Relaxed crystal structures

TaSi2 (P6222), relaxed in r2SCAN+rVV10:
{"group": "P6_222", "cell": {"a": 4.77, "c": 6.548}, "sites": [["Ta", "3d", 0.5, 0, 0.5], ["Si", "6j", 0.1584, 0.3168, 0.5]]}

TaWSi4 (P4/mmm), relaxed in r2SCAN+rVV10:
{"group": "P4/mmm", "cell": {"a": 3.229, "c": 7.971}, "sites": [["Ta", "1a", 0, 0, 0], ["W", "1d", 0.5, 0.5, 0.5], ["Si", "2g", 0, 0, 0.3366], ["Si", "2h", 0.5, 0.5, 0.1707]]}

Ta2WSi6 (I4/mmm), relaxed in r2SCAN+rVV10:
{"group": "I4/mmm", "cell": {"a": 3.239, "c": 24.082}, "sites": [["W", "2a", 0, 0, 0], ["Ta", "4e", 0, 0, 0.3346], ["Si", "4e", 0, 0, 0.1091], ["Si", "4e", 0, 0, 0.2226], ["Si", "4e", 0, 0, 0.4459]]}

Ta2W3Si10 (I4/mmm), relaxed in r2SCAN+rVV10:
{"group": "I4/mmm", "cell": {"a": 3.224, "c": 39.693}, "sites": [["W", "2a", 0, 0, 0], ["W", "4e", 0, 0, 0.201], ["Ta", "4e", 0, 0, 0.3995], ["Si", "4e", 0, 0, 0.0662], ["Si", "4e", 0, 0, 0.1346], ["Si", "4e", 0, 0, 0.2667], ["Si", "4e", 0, 0, 0.332], ["Si", "4e", 0, 0, 0.4672]]}

Ta2W3Si10 (I4/mmm), relaxed in optB88-vdW:
{"group": "I4/mmm", "cell": {"a": 3.262, "c": 40.122}, "sites": [["W", "2a", 0, 0, 0], ["W", "4e", 0, 0, 0.201], ["Ta", "4e", 0, 0, 0.3995], ["Si", "4e", 0, 0, 0.0663], ["Si", "4e", 0, 0, 0.1345], ["Si", "4e", 0, 0, 0.2668], ["Si", "4e", 0, 0, 0.3319], ["Si", "4e", 0, 0, 0.4673]]}

Ta2W3Ge2Si8 (I4/mmm), relaxed in r2SCAN+rVV10:
{"group": "I4/mmm", "cell": {"a": 3.243, "c": 40.07}, "sites": [["W", "2a", 0, 0, 0], ["W", "4e", 0, 0, 0.2017], ["Ta", "4e", 0, 0, 0.4007], ["Si", "4e", 0, 0, 0.0653], ["Ge", "4e", 0, 0, 0.1343], ["Si", "4e", 0, 0, 0.2664], ["Si", "4e", 0, 0, 0.3307], ["Si", "4e", 0, 0, 0.4676]]}

Ta3W4GeSi13 (I4mm), relaxed in r2SCAN+rVV10:
{"group": "I4mm", "cell": {"a": 3.232, "c": 55.833}, "sites": [["Ta", "2a", 0, 0, 0], ["Ta", "2a", 0, 0, 0.1428], ["Ta", "2a", 0, 0, 0.8573], ["W", "2a", 0, 0, 0.5714], ["W", "2a", 0, 0, 0.7164], ["W", "2a", 0, 0, 0.2859], ["W", "2a", 0, 0, 0.4286], ["Ge", "2a", 0, 0, 0.668], ["Si", "2a", 0, 0, 0.5243], ["Si", "2a", 0, 0, 0.048], ["Si", "2a", 0, 0, 0.0947], ["Si", "2a", 0, 0, 0.6182], ["Si", "2a", 0, 0, 0.1931], ["Si", "2a", 0, 0, 0.2393], ["Si", "2a", 0, 0, 0.7629], ["Si", "2a", 0, 0, 0.8093], ["Si", "2a", 0, 0, 0.333], ["Si", "2a", 0, 0, 0.3816], ["Si", "2a", 0, 0, 0.9053], ["Si", "2a", 0, 0, 0.9519], ["Si", "2a", 0, 0, 0.4757]]}

Ta3W4GeSi13 (C2), relaxed in r2SCAN+rVV10:
{"group": "C2", "cell": {"a": 4.641, "b": 7.983, "c": 15.703, "beta": 89.98}, "sites": [["Ta", "2a", 0, 0, 0], ["Ge", "2a", 0, 0.3403, 0], ["Si", "2a", 0, 0.6582, 0], ["Ta", "4c", 0.2517, 0.2491, 0.1404], ["Si", "4c", 0.2394, 0.5822, 0.1428], ["Si", "4c", 0.2592, 0.9181, 0.1447], ["W", "4c", 0.7504, 0.2491, 0.285], ["Si", "4c", 0.7496, 0.5839, 0.2852], ["Si", "4c", 0.751, 0.9148, 0.285], ["W", "4c", 0.25, 0.2492, 0.4286], ["Si", "4c", 0.25, 0.5846, 0.4284], ["Si", "4c", 0.2502, 0.9137, 0.4283]]}

Ta3W4Si14 (C222), no spin, relaxed in r2SCAN+rVV10:
{"group": "C222", "cell": {"a": 4.63, "b": 7.966, "c": 15.653}, "sites": [["Ta", "2a", 0, 0, 0], ["Ta", "4k", 0.25, 0.25, 0.1391], ["W", "4k", 0.25, 0.25, 0.4283], ["W", "4k", 0.25, 0.25, 0.7157], ["Si", "4g", 0, 0.3427, 0], ["Si", "8l", 0.2382, 0.4172, 0.8577], ["Si", "8l", 0.2496, 0.0843, 0.2843], ["Si", "8l", 0.25, 0.0853, 0.5719]]}

Ta2W3GeSi9 (I4mm), relaxed in r2SCAN+rVV10:
{"group": "I4mm", "cell": {"a": 3.234, "c": 39.884}, "sites": [["Ta", "2a", 0, 0, 0], ["Ta", "2a", 0, 0, 0.6051], ["W", "2a", 0, 0, 0.2051], ["W", "2a", 0, 0, 0.8025], ["W", "2a", 0, 0, 0.4], ["Ge", "2a", 0, 0, 0.5361], ["Si", "2a", 0, 0, 0.0711], ["Si", "2a", 0, 0, 0.139], ["Si", "2a", 0, 0, 0.6722], ["Si", "2a", 0, 0, 0.737], ["Si", "2a", 0, 0, 0.2702], ["Si", "2a", 0, 0, 0.3348], ["Si", "2a", 0, 0, 0.868], ["Si", "2a", 0, 0, 0.9329], ["Si", "2a", 0, 0, 0.4659]]}

Ta2W3Ge2Si8 (C2), relaxed in r2SCAN+rVV10:
{"group": "C2", "cell": {"a": 4.675, "b": 8.279, "c": 11.13, "beta": 102.04}, "sites": [["W", "2a", 0, 0, 0], ["Si", "2a", 0, 0.3401, 0], ["Si", "2a", 0, 0.6603, 0], ["W", "4c", 0.3453, 0.2492, 0.1955], ["Si", "4c", 0.3524, 0.5913, 0.1975], ["Si", "4c", 0.3458, 0.9096, 0.1964], ["Ta", "4c", 0.6979, 0.0021, 0.3972], ["Ge", "4c", 0.7056, 0.3306, 0.3993], ["Si", "4c", 0.6893, 0.6685, 0.3955]]}

Ta2W3Ge2Si8 (P4/nmm), relaxed in r2SCAN+rVV10:
{"group": "P4/nmm", "origin": 2, "cell": {"a": 3.243, "c": 40.089}, "sites": [["W", "2c", 0.25, 0.25, 0.9516], ["W", "2c", 0.25, 0.25, 0.1453], ["W", "2c", 0.25, 0.25, 0.7578], ["Ta", "2c", 0.25, 0.25, 0.3415], ["Ta", "2c", 0.25, 0.25, 0.5508], ["Ge", "2c", 0.25, 0.25, 0.6228], ["Ge", "2c", 0.25, 0.25, 0.4138], ["Si", "2c", 0.25, 0.25, 0.0165], ["Si", "2c", 0.25, 0.25, 0.0805], ["Si", "2c", 0.25, 0.25, 0.8866], ["Si", "2c", 0.25, 0.25, 0.8225], ["Si", "2c", 0.25, 0.25, 0.2105], ["Si", "2c", 0.25, 0.25, 0.2749], ["Si", "2c", 0.25, 0.25, 0.6923], ["Si", "2c", 0.25, 0.25, 0.4838]]}
